Relaxed surfaces of ZnIr3 (P63/mmc)

Miller indices refer to the conventional cell with roughly a = 5.5 Å, c = 4.4 Å. A slab's termination, or an adsorbate's site, needn't be the most stable one. Unless it was free, the lattice is the bulk crystal's, which may come from another functional.

A (0001) slab (12 Ir and 4 Zn atoms), relaxed in r2SCAN:
16
Lattice="5.4481 0 0 -2.724 4.7182 0 0 0 20.8974" pbc="T T F"
Zn 0 3.145 7.055
Ir 1.361 0.786 7.239
Ir 4.087 0.786 7.239
Ir 2.724 3.147 7.239
Zn 2.724 1.573 9.342
Ir 0 1.606 9.371
Ir -1.334 3.915 9.371
Ir 1.334 3.915 9.371
Ir 1.39 0.803 11.526
Ir 4.058 0.803 11.526
Ir 2.724 3.113 11.526
Zn 0 3.145 11.555
Ir 0 1.571 13.659
Ir -1.363 3.932 13.659
Ir 1.363 3.932 13.659
Zn 2.724 1.573 13.842

A (0001) slab with H added as an adsorbate (1 H, 12 Ir and 4 Zn atoms), relaxed in r2SCAN with the first 8 atoms held:
17
Lattice="5.4481 0 0 -2.724 4.7182 0 0 0 20.8974" pbc="T T F"
Zn 0 3.145 5.805
Ir 1.361 0.786 5.989
Ir 4.087 0.786 5.989
Ir 2.724 3.147 5.989
Ir 0 1.606 8.121
Zn 2.724 1.573 8.092
Ir -1.334 3.915 8.121
Ir 1.334 3.915 8.121
Ir 1.384 0.799 10.277
Ir 4.064 0.799 10.277
Zn 0 3.145 10.291
Ir 2.724 3.12 10.277
Ir 0 1.617 12.432
Ir -1.324 3.91 12.432
Ir 1.324 3.91 12.432
Zn 2.724 1.573 12.58
H 0 0 13.35

A (0001) slab with H added as an adsorbate (1 H, 12 Ir and 4 Zn atoms), relaxed in r2SCAN with the first 8 atoms held:
17
Lattice="5.4481 0 0 -2.724 4.7182 0 0 0 20.8974" pbc="T T F"
Zn 0 3.145 5.805
Ir 1.361 0.786 5.989
Ir 4.087 0.786 5.989
Ir 2.724 3.147 5.989
Ir 0 1.606 8.121
Zn 2.724 1.573 8.092
Ir -1.334 3.915 8.121
Ir 1.334 3.915 8.121
Ir 1.407 0.812 10.258
Ir 4.063 0.798 10.281
Ir 2.723 3.12 10.281
Zn 0.03 3.163 10.32
Ir -0.054 1.527 12.37
Ir -1.429 3.908 12.37
Zn 2.68 1.547 12.624
Ir 1.272 3.88 12.608
H 0.96 3.699 14.15

A (0001) slab with H added as an adsorbate (1 H, 12 Ir and 4 Zn atoms), relaxed in r2SCAN with the first 8 atoms held:
17
Lattice="5.4481 0 0 -2.724 4.7182 0 0 0 20.8974" pbc="T T F"
Zn 0 3.145 5.805
Ir 1.361 0.786 5.989
Ir 4.087 0.786 5.989
Ir 2.724 3.147 5.989
Ir 0 1.606 8.121
Zn 2.724 1.573 8.092
Ir -1.334 3.915 8.121
Ir 1.334 3.915 8.121
Ir 1.373 0.793 10.264
Ir 4.075 0.793 10.264
Ir 2.724 3.133 10.264
Zn 0 3.145 10.35
Ir 0 1.527 12.458
Ir -1.401 3.955 12.458
Ir 1.401 3.955 12.458
Zn 2.724 1.573 12.554
H 0 3.145 13.375
